Relaxed structures from a DFT study of an adlayer of Cp on Mo(110)

They can include metastable forms and reference structures, such as a clean host or a free molecule. Learned potentials proposed many of the starting structures, and made any amorphous part.

A slab (C30H30Mo100), relaxed in rev-vdW-DF2 with the first 50 atoms held:
160
Lattice="13.6343 0 0 -4.5448 12.8545 0 0 0 25" pbc="T T F"
Mo 0 0 6
Mo 2.727 0 6
Mo 5.454 0 6
Mo 8.181 0 6
Mo 10.907 0 6
Mo -0.909 2.571 6
Mo 1.818 2.571 6
Mo 4.545 2.571 6
Mo 7.272 2.571 6
Mo 9.998 2.571 6
Mo -1.818 5.142 6
Mo 0.909 5.142 6
Mo 3.636 5.142 6
Mo 6.363 5.142 6
Mo 9.089 5.142 6
Mo -2.727 7.713 6
Mo 0 7.713 6
Mo 2.727 7.713 6
Mo 5.454 7.713 6
Mo 8.181 7.713 6
Mo -3.636 10.284 6
Mo -0.909 10.284 6
Mo 1.818 10.284 6
Mo 4.545 10.284 6
Mo 7.272 10.284 6
Mo 0.909 1.286 8.226
Mo 3.636 1.286 8.226
Mo 6.363 1.286 8.226
Mo 9.089 1.286 8.226
Mo 11.816 1.286 8.226
Mo 0 3.856 8.226
Mo 2.727 3.856 8.226
Mo 5.454 3.856 8.226
Mo 8.181 3.856 8.226
Mo 10.907 3.856 8.226
Mo -0.909 6.427 8.226
Mo 1.818 6.427 8.226
Mo 4.545 6.427 8.226
Mo 7.272 6.427 8.226
Mo 9.999 6.427 8.226
Mo -1.818 8.998 8.226
Mo 0.909 8.998 8.226
Mo 3.636 8.998 8.226
Mo 6.363 8.998 8.226
Mo 9.089 8.998 8.226
Mo -2.727 11.569 8.226
Mo 0 11.569 8.226
Mo 2.727 11.569 8.226
Mo 5.454 11.569 8.226
Mo 8.181 11.569 8.226
Mo 2.723 0.011 10.443
Mo 8.159 0.019 10.438
Mo 1.841 2.564 10.426
Mo 0.926 5.135 10.44
Mo 11.815 5.134 10.393
Mo 5.463 7.722 10.449
Mo 8.188 7.732 10.409
Mo -0.923 10.271 10.437
Mo 1.806 10.293 10.405
Mo 13.629 0.007 10.456
Mo -0.905 2.564 10.46
Mo 4.55 2.556 10.469
Mo 7.276 2.584 10.454
Mo 9.986 2.559 10.455
Mo 3.638 5.128 10.453
Mo 6.363 5.118 10.469
Mo 9.105 5.141 10.474
Mo -0.011 7.711 10.462
Mo 2.746 7.716 10.465
Mo 10.902 7.71 10.487
Mo -3.616 10.298 10.463
Mo 4.523 10.3 10.465
Mo 7.279 10.275 10.463
Mo 6.359 12.831 10.456
Mo 0.901 12.853 10.452
Mo -0.002 3.862 12.512
Mo 7.32 6.48 12.549
Mo 9.118 1.354 12.614
Mo 10.96 3.909 12.649
Mo -0.882 6.418 12.583
Mo 10.019 6.439 12.554
Mo 0.884 8.987 12.578
Mo 3.616 8.983 12.591
Mo 6.292 8.981 12.59
Mo -2.729 11.507 12.611
Mo 5.478 11.537 12.552
Mo 0.05 11.598 12.588
Mo 0.917 1.308 12.655
Mo 3.657 1.256 12.707
Mo 6.368 1.274 12.673
Mo 11.764 1.267 12.679
Mo 2.735 3.813 12.663
Mo 5.543 3.929 12.665
Mo 1.826 6.412 12.731
Mo 4.531 6.424 12.73
Mo 9.074 8.963 12.67
Mo 2.775 11.531 12.684
Mo 8.19 11.557 12.681
Mo 8.177 3.823 12.787
Mo -1.778 9.051 12.83
C 5.14 0.082 14.593
C 10.246 1.62 14.617
C 9.075 2.588 14.64
C 0.893 3.011 14.579
C 6.24 7.142 14.588
C -0.136 8.49 14.639
C -3.943 11.286 14.616
C 1.058 11.507 14.627
C 2.288 1.186 14.729
C 3.13 2.408 14.736
C 11.455 2.457 14.696
C 9.663 3.945 14.737
C 6.623 4.782 14.663
C 5.141 5.069 14.678
C 7.287 6.119 14.696
C 0.311 6.161 14.748
C -0.765 7.137 14.709
C 1.359 8.252 14.678
C -2.713 10.409 14.663
C 8.524 10.394 14.715
C 6.328 0.93 14.845
C 0.899 1.576 14.804
C 2.237 3.572 14.785
C 4.93 6.521 14.832
C 10.403 9.018 14.761
C 7.455 0.035 14.943
H -0.003 3.565 14.87
C 11.091 3.842 14.878
C 1.592 6.82 14.876
H 6.4 8.175 14.945
C 8.966 9.038 14.895
C 2.502 11.531 14.899
H 12.362 2.066 15.146
H 7.555 10.728 15.103
H 2.588 0.247 15.19
H 4.275 0.308 15.207
H 4.484 4.402 15.235
H 9.143 4.765 15.227
H 0.152 5.199 15.217
H 2 8.961 15.21
H 0.449 10.771 15.157
H -3.931 12.175 15.243
H 8.43 0.321 15.316
H 10.215 0.742 15.272
H 4.091 2.432 15.253
H 8.256 2.352 15.323
H 8.173 6.297 15.31
H -1.63 6.935 15.346
H -2.692 8.239 15.29
H -0.496 9.258 15.335
H 0.168 1.045 15.413
H 6.263 1.854 15.426
H 6.958 4.029 15.39
H 11.706 4.596 15.368
H 8.4 8.272 15.416
H -1.92 10.727 15.354
H 3.061 10.735 15.39
H 2.415 4.403 15.47
H 2.376 6.431 15.525
H 4.234 6.948 15.557

A slab (C30H30Mo100), relaxed in rev-vdW-DF2 with the first 50 atoms held:
160
Lattice="13.6343 0 0 -4.5448 12.8545 0 0 0 25" pbc="T T F"
Mo 0 0 6
Mo 2.727 0 6
Mo 5.454 0 6
Mo 8.181 0 6
Mo 10.907 0 6
Mo -0.909 2.571 6
Mo 1.818 2.571 6
Mo 4.545 2.571 6
Mo 7.272 2.571 6
Mo 9.998 2.571 6
Mo -1.818 5.142 6
Mo 0.909 5.142 6
Mo 3.636 5.142 6
Mo 6.363 5.142 6
Mo 9.089 5.142 6
Mo -2.727 7.713 6
Mo 0 7.713 6
Mo 2.727 7.713 6
Mo 5.454 7.713 6
Mo 8.181 7.713 6
Mo -3.636 10.284 6
Mo -0.909 10.284 6
Mo 1.818 10.284 6
Mo 4.545 10.284 6
Mo 7.272 10.284 6
Mo 0.909 1.286 8.226
Mo 3.636 1.286 8.226
Mo 6.363 1.286 8.226
Mo 9.089 1.286 8.226
Mo 11.816 1.286 8.226
Mo 0 3.856 8.226
Mo 2.727 3.856 8.226
Mo 5.454 3.856 8.226
Mo 8.181 3.856 8.226
Mo 10.907 3.856 8.226
Mo -0.909 6.427 8.226
Mo 1.818 6.427 8.226
Mo 4.545 6.427 8.226
Mo 7.272 6.427 8.226
Mo 9.999 6.427 8.226
Mo -1.818 8.998 8.226
Mo 0.909 8.998 8.226
Mo 3.636 8.998 8.226
Mo 6.363 8.998 8.226
Mo 9.089 8.998 8.226
Mo -2.727 11.569 8.226
Mo 0 11.569 8.226
Mo 2.727 11.569 8.226
Mo 5.454 11.569 8.226
Mo 8.181 11.569 8.226
Mo 2.74 0.015 10.433
Mo 8.169 0.002 10.434
Mo 9.989 2.548 10.444
Mo 1.842 2.554 10.426
Mo 7.282 2.573 10.432
Mo 0.924 5.128 10.445
Mo 11.806 5.134 10.388
Mo 5.467 7.712 10.44
Mo 8.161 7.723 10.401
Mo -0.924 10.276 10.447
Mo 1.804 10.284 10.414
Mo 7.28 10.291 10.434
Mo -0.001 0.001 10.46
Mo -0.899 2.56 10.466
Mo 4.559 2.571 10.488
Mo 3.621 5.132 10.455
Mo 6.353 5.125 10.479
Mo 9.086 5.158 10.479
Mo -0.011 7.72 10.467
Mo 2.747 7.723 10.455
Mo 10.896 7.722 10.477
Mo -3.61 10.283 10.482
Mo 4.535 10.294 10.466
Mo 0.911 12.844 10.467
Mo 6.372 12.833 10.468
Mo 0.022 3.88 12.519
Mo -0.919 6.434 12.546
Mo 9.148 1.333 12.611
Mo 5.533 3.843 12.593
Mo 10.982 3.907 12.636
Mo 10.005 6.472 12.558
Mo 6.314 8.933 12.618
Mo 0.891 8.97 12.568
Mo 3.658 8.958 12.596
Mo 9.079 8.984 12.573
Mo -2.721 11.548 12.578
Mo 5.517 11.523 12.563
Mo 0.058 11.605 12.601
Mo 0.94 1.293 12.656
Mo 3.681 1.26 12.718
Mo 6.412 1.27 12.675
Mo 11.788 1.29 12.698
Mo 2.727 3.818 12.71
Mo 8.24 3.826 12.678
Mo 4.526 6.388 12.677
Mo 7.316 6.443 12.725
Mo 2.794 11.493 12.691
Mo 8.193 11.523 12.699
Mo 1.797 6.42 12.751
Mo -1.742 8.968 13.079
C 5.169 0.06 14.612
C 10.276 1.705 14.619
C 9.067 2.627 14.604
C 1.082 3.177 14.597
C 0.073 6.191 14.611
C 5.05 7.864 14.576
C 6.563 7.854 14.627
C 1.4 8.12 14.626
C 8.765 10.223 14.595
C -3.936 11.376 14.582
C 1.141 11.506 14.616
C 2.36 1.255 14.725
C 11.451 2.604 14.686
C 9.588 4.005 14.691
C 5.782 5.632 14.684
C -0.884 7.334 14.651
C -0.055 8.575 14.657
C 6.338 0.939 14.844
C 0.985 1.725 14.781
C 3.265 2.428 14.767
C 7.004 6.448 14.837
C 4.613 6.481 14.816
C 9.563 9.005 14.829
C -2.564 10.803 14.766
C 7.5 0.084 14.892
C 2.453 3.632 14.852
H 0.233 3.78 14.918
C 11.015 3.973 14.861
C 1.428 6.676 14.858
C 2.585 11.558 14.878
H 5.761 4.587 15.036
H 12.385 2.267 15.131
H 8.999 4.83 15.094
H 4.502 8.674 15.081
C -2.696 9.392 15.069
H 7.783 10.328 15.069
H 0.562 10.744 15.132
H 4.308 0.245 15.25
H 2.6 0.328 15.233
H -0.245 5.308 15.155
H 7.068 8.615 15.226
H 2.136 8.739 15.153
H -4.193 12.264 15.16
H 8.467 0.394 15.267
H 10.27 0.851 15.308
H 4.239 2.397 15.255
H 8.229 2.38 15.258
H 9.142 8.123 15.314
H -1.789 11.369 15.289
H 6.267 1.856 15.435
H 11.584 4.76 15.35
H 3.762 6.217 15.433
H -1.695 7.2 15.372
H -0.255 9.318 15.438
H 3.138 10.799 15.433
H 0.274 1.275 15.48
H 2.72 4.466 15.498
H 2.036 6.23 15.646
H 7.748 6.208 15.604
H -2.143 8.959 15.905

A slab (C30H30Mo100), relaxed in rev-vdW-DF2 with the first 50 atoms held:
160
Lattice="13.6343 0 0 -4.5448 12.8545 0 0 0 25" pbc="T T F"
Mo 0 0 6
Mo 2.727 0 6
Mo 5.454 0 6
Mo 8.181 0 6
Mo 10.907 0 6
Mo -0.909 2.571 6
Mo 1.818 2.571 6
Mo 4.545 2.571 6
Mo 7.272 2.571 6
Mo 9.998 2.571 6
Mo -1.818 5.142 6
Mo 0.909 5.142 6
Mo 3.636 5.142 6
Mo 6.363 5.142 6
Mo 9.089 5.142 6
Mo -2.727 7.713 6
Mo 0 7.713 6
Mo 2.727 7.713 6
Mo 5.454 7.713 6
Mo 8.181 7.713 6
Mo -3.636 10.284 6
Mo -0.909 10.284 6
Mo 1.818 10.284 6
Mo 4.545 10.284 6
Mo 7.272 10.284 6
Mo 0.909 1.286 8.226
Mo 3.636 1.286 8.226
Mo 6.363 1.286 8.226
Mo 9.089 1.286 8.226
Mo 11.816 1.286 8.226
Mo 0 3.856 8.226
Mo 2.727 3.856 8.226
Mo 5.454 3.856 8.226
Mo 8.181 3.856 8.226
Mo 10.907 3.856 8.226
Mo -0.909 6.427 8.226
Mo 1.818 6.427 8.226
Mo 4.545 6.427 8.226
Mo 7.272 6.427 8.226
Mo 9.999 6.427 8.226
Mo -1.818 8.998 8.226
Mo 0.909 8.998 8.226
Mo 3.636 8.998 8.226
Mo 6.363 8.998 8.226
Mo 9.089 8.998 8.226
Mo -2.727 11.569 8.226
Mo 0 11.569 8.226
Mo 2.727 11.569 8.226
Mo 5.454 11.569 8.226
Mo 8.181 11.569 8.226
Mo -0.901 2.584 10.41
Mo 9.999 2.579 10.445
Mo 6.373 5.151 10.43
Mo 2.714 7.718 10.426
Mo 8.182 7.711 10.438
Mo 1.833 10.276 10.426
Mo 4.534 10.292 10.429
Mo -1.816 12.836 10.393
Mo 1.811 2.572 10.479
Mo 4.542 2.58 10.463
Mo 7.286 2.575 10.455
Mo -1.815 5.133 10.465
Mo 3.635 5.148 10.453
Mo 0.92 5.151 10.463
Mo 9.057 5.171 10.473
Mo -0.012 7.715 10.458
Mo 5.475 7.703 10.476
Mo 10.91 7.694 10.46
Mo -0.898 10.273 10.472
Mo 7.259 10.288 10.457
Mo 9.984 10.271 10.45
Mo 0.929 12.837 10.456
Mo 3.63 12.845 10.466
Mo 6.357 12.843 10.467
Mo -4.533 12.85 10.474
Mo 3.622 1.226 12.54
Mo 0.918 1.286 12.549
Mo 4.526 6.415 12.526
Mo 6.34 9.057 12.544
Mo 11.845 1.341 12.559
Mo 5.382 3.805 12.6
Mo 10.84 3.844 12.579
Mo 8.194 3.882 12.556
Mo 1.795 6.361 12.614
Mo 10.014 6.385 12.568
Mo 3.661 8.985 12.617
Mo 9.104 9.085 12.6
Mo -2.671 11.607 12.638
Mo 0.024 11.569 12.563
Mo 6.391 1.307 12.743
Mo 9.064 1.277 12.748
Mo -0.017 3.81 12.669
Mo -0.893 6.415 12.691
Mo -1.861 8.978 12.684
Mo 0.922 9.005 12.68
Mo 2.73 11.512 12.691
Mo 5.53 11.627 12.663
Mo 2.758 3.903 12.835
Mo 8.169 11.536 12.783
Mo 7.252 6.465 12.962
C 10.741 1.988 14.602
C 5.796 2.793 14.616
C 4.309 3.142 14.628
C 0.62 6.109 14.613
C 10.208 9.348 14.622
C 9.063 10.35 14.624
C 1.049 10.603 14.623
C 4.644 0.778 14.704
C 11.816 0.987 14.699
C 3.631 1.809 14.689
C -0.557 5.221 14.698
C 1.842 5.221 14.661
C 2.488 8.792 14.743
C 3.291 10.017 14.746
C -2.193 10.149 14.708
C -3.944 11.694 14.697
C 6.636 12.492 14.652
C 5.149 12.742 14.68
C 1.314 3.835 14.761
C 7.728 5.247 14.791
C 8.575 6.417 14.793
C 1.08 9.161 14.825
C 2.392 11.175 14.82
C 9.445 1.331 14.852
C 5.967 1.36 14.853
C -0.125 3.864 14.89
H 8.124 4.22 14.891
H 9.679 6.393 14.889
C -2.52 11.547 14.862
H 10.886 3.021 14.965
C 6.367 5.698 15.015
C 7.729 7.557 15.022
H 0.167 11.113 15.004
H -1.522 5.563 15.09
C 6.392 7.108 15.141
H 2.857 7.848 15.146
H 6.475 3.412 15.191
H 5.493 5.097 15.225
H -1.287 9.732 15.15
H 4.296 10.041 15.173
H 4.522 12.058 15.247
H 9.193 12.532 15.182
H -0.125 12.684 15.169
H 12.688 1.172 15.33
H 2.723 1.636 15.268
H 1.847 3.062 15.305
H 0.637 6.976 15.268
H 10.137 8.48 15.286
H 8.047 8.556 15.258
H 8.249 10.174 15.338
H -0.699 3.106 15.414
H 4.034 3.874 15.405
H 2.636 5.529 15.355
H 5.53 7.741 15.352
H 6.986 11.746 15.376
H -1.909 12.278 15.382
H 0.353 8.652 15.458
H 2.567 11.994 15.517
H 6.696 0.987 15.573
H 8.73 1.72 15.582

A slab (C35H35Mo100), relaxed in rev-vdW-DF2 with the first 50 atoms held:
170
Lattice="13.6343 0 0 -4.5448 12.8545 0 0 0 25" pbc="T T F"
Mo 0 0 6
Mo 2.727 0 6
Mo 5.454 0 6
Mo 8.181 0 6
Mo 10.907 0 6
Mo -0.909 2.571 6
Mo 1.818 2.571 6
Mo 4.545 2.571 6
Mo 7.272 2.571 6
Mo 9.998 2.571 6
Mo -1.818 5.142 6
Mo 0.909 5.142 6
Mo 3.636 5.142 6
Mo 6.363 5.142 6
Mo 9.089 5.142 6
Mo -2.727 7.713 6
Mo 0 7.713 6
Mo 2.727 7.713 6
Mo 5.454 7.713 6
Mo 8.181 7.713 6
Mo -3.636 10.284 6
Mo -0.909 10.284 6
Mo 1.818 10.284 6
Mo 4.545 10.284 6
Mo 7.272 10.284 6
Mo 0.909 1.286 8.226
Mo 3.636 1.286 8.226
Mo 6.363 1.286 8.226
Mo 9.089 1.286 8.226
Mo 11.816 1.286 8.226
Mo 0 3.856 8.226
Mo 2.727 3.856 8.226
Mo 5.454 3.856 8.226
Mo 8.181 3.856 8.226
Mo 10.907 3.856 8.226
Mo -0.909 6.427 8.226
Mo 1.818 6.427 8.226
Mo 4.545 6.427 8.226
Mo 7.272 6.427 8.226
Mo 9.999 6.427 8.226
Mo -1.818 8.998 8.226
Mo 0.909 8.998 8.226
Mo 3.636 8.998 8.226
Mo 6.363 8.998 8.226
Mo 9.089 8.998 8.226
Mo -2.727 11.569 8.226
Mo 0 11.569 8.226
Mo 2.727 11.569 8.226
Mo 5.454 11.569 8.226
Mo 8.181 11.569 8.226
Mo 2.727 0.012 10.43
Mo 4.551 2.555 10.448
Mo 7.282 2.587 10.442
Mo -1.791 5.111 10.433
Mo 0.926 5.137 10.437
Mo 3.635 5.14 10.426
Mo 2.748 7.733 10.446
Mo 5.451 7.731 10.444
Mo 8.169 7.718 10.376
Mo -0.934 10.268 10.434
Mo 1.793 10.299 10.416
Mo 9.064 12.841 10.444
Mo 5.445 0.001 10.461
Mo -0.906 2.561 10.479
Mo 1.833 2.574 10.452
Mo 9.988 2.561 10.462
Mo 6.359 5.122 10.459
Mo 9.116 5.139 10.467
Mo -2.717 7.702 10.481
Mo -0.011 7.71 10.468
Mo -3.624 10.276 10.464
Mo 4.514 10.306 10.473
Mo 7.24 10.295 10.467
Mo 6.359 12.848 10.48
Mo 3.638 12.851 10.451
Mo 7.313 6.499 12.53
Mo 9.074 8.955 12.508
Mo 0.875 1.241 12.573
Mo 6.389 1.318 12.604
Mo 9.104 1.36 12.632
Mo 2.742 3.79 12.579
Mo 5.533 3.938 12.634
Mo -0.871 6.406 12.577
Mo 10.026 6.466 12.558
Mo 0.868 8.995 12.561
Mo 3.604 9.004 12.577
Mo 6.292 8.976 12.603
Mo -2.757 11.495 12.585
Mo 0 11.631 12.593
Mo 3.614 1.252 12.736
Mo 11.797 1.302 12.675
Mo 0.114 3.864 12.745
Mo 10.977 3.901 12.655
Mo 4.505 6.42 12.703
Mo 1.863 6.487 12.717
Mo 5.496 11.527 12.697
Mo 8.215 11.493 12.719
Mo 2.723 11.551 12.705
Mo 8.174 3.87 12.757
Mo -1.725 8.911 13.131
C 8.765 9.969 14.541
C 4.885 0.092 14.6
C 2.08 1.259 14.618
C 2.907 2.499 14.598
C 8.98 2.744 14.625
C 6.571 4.781 14.643
C 5.093 5.098 14.641
C 0.241 6.173 14.611
C 6.253 7.146 14.569
C 1.495 8.157 14.59
C 9.618 11.191 14.566
C 0.972 11.58 14.621
H 4.846 11.947 14.633
C 10.087 1.73 14.652
C 11.334 2.5 14.706
C 1.942 3.627 14.729
C 9.633 4.073 14.701
C 7.26 6.1 14.685
C -0.757 7.288 14.684
C 0.026 8.556 14.676
C 9.674 8.807 14.741
C 6.009 1.055 14.773
C 0.692 1.638 14.801
C 4.919 6.558 14.795
C 1.591 6.718 14.828
C -2.6 10.715 14.761
C 7.223 0.28 14.851
C 0.606 3.083 14.89
C 11.05 3.902 14.875
C 2.4 11.725 14.885
H 6.462 8.149 14.966
C 5.648 11.283 15.046
H 2.402 0.355 15.123
H 12.221 2.058 15.142
H -0.023 5.268 15.146
H 2.228 8.808 15.086
C -2.64 9.304 15.087
H 7.82 9.955 15.084
H 0.441 10.781 15.131
H 3.81 2.56 15.216
H 4.415 4.444 15.191
H 9.151 4.93 15.158
H 9.294 7.9 15.219
H 9.311 12.017 15.213
H 4.068 0.197 15.321
H 8.145 0.664 15.268
H 5.889 1.983 15.339
H 8.127 2.556 15.282
H 2.244 4.518 15.273
H 8.127 6.277 15.324
H 4.418 9.406 15.309
H -1.882 11.343 15.295
H 9.998 0.896 15.35
H 0.025 0.978 15.354
H 6.883 4.018 15.366
H 11.691 4.634 15.361
H -1.546 7.133 15.426
H 4.226 6.992 15.52
H -0.176 9.281 15.473
H 2.975 11.041 15.511
H -0.119 3.54 15.566
H 2.276 6.311 15.576
C 5.227 10.042 15.67
H 7.152 12.796 15.812
C 6.639 11.847 15.945
H -2.097 8.913 15.95
C 5.986 9.833 16.811
C 6.856 10.958 16.983
H 5.923 8.97 17.474
H 7.579 11.082 17.789

A slab (C35H35Mo100), relaxed in rev-vdW-DF2 with the first 50 atoms held:
170
Lattice="13.6343 0 0 -4.5448 12.8545 0 0 0 25" pbc="T T F"
Mo 0 0 6
Mo 2.727 0 6
Mo 5.454 0 6
Mo 8.181 0 6
Mo 10.907 0 6
Mo -0.909 2.571 6
Mo 1.818 2.571 6
Mo 4.545 2.571 6
Mo 7.272 2.571 6
Mo 9.998 2.571 6
Mo -1.818 5.142 6
Mo 0.909 5.142 6
Mo 3.636 5.142 6
Mo 6.363 5.142 6
Mo 9.089 5.142 6
Mo -2.727 7.713 6
Mo 0 7.713 6
Mo 2.727 7.713 6
Mo 5.454 7.713 6
Mo 8.181 7.713 6
Mo -3.636 10.284 6
Mo -0.909 10.284 6
Mo 1.818 10.284 6
Mo 4.545 10.284 6
Mo 7.272 10.284 6
Mo 0.909 1.286 8.226
Mo 3.636 1.286 8.226
Mo 6.363 1.286 8.226
Mo 9.089 1.286 8.226
Mo 11.816 1.286 8.226
Mo 0 3.856 8.226
Mo 2.727 3.856 8.226
Mo 5.454 3.856 8.226
Mo 8.181 3.856 8.226
Mo 10.907 3.856 8.226
Mo -0.909 6.427 8.226
Mo 1.818 6.427 8.226
Mo 4.545 6.427 8.226
Mo 7.272 6.427 8.226
Mo 9.999 6.427 8.226
Mo -1.818 8.998 8.226
Mo 0.909 8.998 8.226
Mo 3.636 8.998 8.226
Mo 6.363 8.998 8.226
Mo 9.089 8.998 8.226
Mo -2.727 11.569 8.226
Mo 0 11.569 8.226
Mo 2.727 11.569 8.226
Mo 5.454 11.569 8.226
Mo 8.181 11.569 8.226
Mo 2.718 0.013 10.441
Mo 1.84 2.562 10.428
Mo 0.925 5.127 10.43
Mo 3.637 5.127 10.446
Mo 11.814 5.133 10.402
Mo 5.456 7.728 10.442
Mo 8.173 7.721 10.372
Mo -0.93 10.272 10.444
Mo 1.799 10.293 10.412
Mo -0.903 2.561 10.459
Mo 4.547 2.553 10.463
Mo 7.28 2.583 10.455
Mo 9.982 2.562 10.459
Mo 6.36 5.117 10.464
Mo 9.109 5.14 10.466
Mo -2.712 7.708 10.483
Mo -0.008 7.708 10.467
Mo 2.755 7.719 10.453
Mo -3.618 10.284 10.471
Mo 4.516 10.296 10.474
Mo 7.248 10.296 10.465
Mo 0.901 12.848 10.457
Mo 6.361 12.841 10.47
Mo 3.638 12.851 10.453
Mo 9.073 12.852 10.471
Mo 0.017 3.862 12.524
Mo 7.317 6.504 12.51
Mo 9.077 8.961 12.503
Mo 6.387 1.292 12.639
Mo 9.113 1.362 12.626
Mo 5.538 3.934 12.646
Mo 10.97 3.917 12.64
Mo -0.861 6.423 12.579
Mo 10.029 6.471 12.56
Mo 0.892 8.988 12.557
Mo 3.613 8.972 12.58
Mo 6.311 8.979 12.614
Mo -2.745 11.507 12.599
Mo 0.02 11.61 12.596
Mo 3.644 1.243 12.721
Mo 0.901 1.303 12.659
Mo 11.778 1.292 12.666
Mo 2.737 3.796 12.652
Mo 1.85 6.424 12.72
Mo 4.54 6.416 12.723
Mo 2.743 11.532 12.701
Mo 5.507 11.511 12.669
Mo 8.229 11.512 12.734
Mo 8.169 3.859 12.793
Mo -1.712 8.916 13.129
C 8.789 9.951 14.541
C 5.042 0.122 14.583
C 10.194 1.694 14.621
C 9.063 2.695 14.625
C 0.838 3.003 14.634
C 6.614 4.71 14.647
C 0.302 6.191 14.616
C 6.318 7.088 14.582
C 1.533 8.187 14.598
C 9.64 11.176 14.579
C 1.056 11.579 14.6
H 4.908 11.891 14.616
C 2.25 1.191 14.733
C 3.089 2.413 14.725
C 11.43 2.481 14.694
C 9.699 4.031 14.714
C 5.14 5.058 14.661
C 7.319 6.027 14.658
C -0.709 7.293 14.691
C 0.062 8.569 14.678
C 9.698 8.787 14.731
C 6.194 1.03 14.813
C 0.864 1.568 14.833
C 2.185 3.567 14.778
C 4.984 6.515 14.821
C 1.641 6.744 14.831
C -2.577 10.696 14.767
C 7.366 0.204 14.895
C 11.121 3.877 14.867
C 2.488 11.665 14.886
H -0.044 3.56 14.95
H 6.55 8.082 14.984
C 5.71 11.229 15.03
H 12.329 2.053 15.128
H 0.058 5.272 15.139
H 2.259 8.841 15.099
C -2.619 9.283 15.085
H 7.846 9.93 15.086
H 0.488 10.807 15.115
H 2.555 0.265 15.202
H 4.459 4.414 15.218
H 9.213 4.866 15.206
H 9.318 7.877 15.204
H 9.332 11.992 15.238
H 4.212 0.272 15.269
H 8.306 0.548 15.307
H 10.116 0.851 15.309
H 4.042 2.447 15.253
H 8.237 2.488 15.311
H 8.196 6.201 15.284
H 4.488 9.341 15.256
H -1.86 11.311 15.317
H 0.147 0.999 15.423
H 6.099 1.96 15.379
H 6.908 3.967 15.402
H 2.383 4.41 15.439
H 11.755 4.617 15.352
H -1.491 7.128 15.438
H 4.297 6.958 15.546
H -0.155 9.306 15.459
H 3.035 10.939 15.49
H 2.341 6.324 15.555
C 5.287 9.98 15.636
H 7.196 12.742 15.834
H -2.077 8.887 15.947
C 6.678 11.793 15.953
C 6.024 9.768 16.792
C 6.88 10.898 16.99
H 5.952 8.901 17.448
H 7.585 11.021 17.811
